Relaxed surfaces of RaHfN2 (P4/nmm)

Miller indices refer to the conventional cell with roughly a = 4.2 Å, c = 8.5 Å. A slab's termination, or an adsorbate's site, needn't be the most stable one. Unless it was free, the lattice is the bulk crystal's, which may come from another functional.

A (001) slab (4 Hf, 8 N and 4 Ra atoms), relaxed in r2SCAN+rVV10:
16
Lattice="4.1601 0 0 0 4.1601 0 0 0 30.4072" pbc="T T F"
Ra 1.04 1.04 7.896
N 3.12 3.12 8.26
Hf 3.12 3.12 10.219
N 3.12 1.04 10.924
N 1.04 3.12 10.924
Hf 1.04 1.04 11.624
N 1.04 1.04 13.595
Ra 3.12 3.12 13.886
Ra 1.04 1.04 16.521
N 3.12 3.12 16.812
Hf 3.12 3.12 18.783
N 3.12 1.04 19.484
N 1.04 3.12 19.484
Hf 1.04 1.04 20.188
N 1.04 1.04 22.147
Ra 3.12 3.12 22.512

A (001) slab (6 Hf, 12 N and 6 Ra atoms), relaxed in r2SCAN+rVV10 with the first 8 atoms held:
24
Lattice="4.1601 0 0 0 4.1601 0 0 0 38.9664" pbc="T T F"
Ra 1.04 1.04 16.519
N 3.12 3.12 16.812
Hf 3.12 3.12 18.782
N 3.12 1.04 19.483
N 1.04 3.12 19.483
Hf 1.04 1.04 20.184
N 1.04 1.04 22.154
Ra 3.12 3.12 22.447
Ra 1.04 1.04 7.898
N 3.12 3.12 8.263
Hf 3.12 3.12 10.223
N 3.12 1.04 10.927
N 1.04 3.12 10.927
Hf 1.04 1.04 11.625
N 1.04 1.04 13.596
Ra 3.12 3.12 13.887
Ra 1.04 1.04 25.08
N 3.12 3.12 25.371
Hf 3.12 3.12 27.341
N 3.12 1.04 28.04
N 1.04 3.12 28.04
Hf 1.04 1.04 28.743
N 1.04 1.04 30.703
Ra 3.12 3.12 31.068
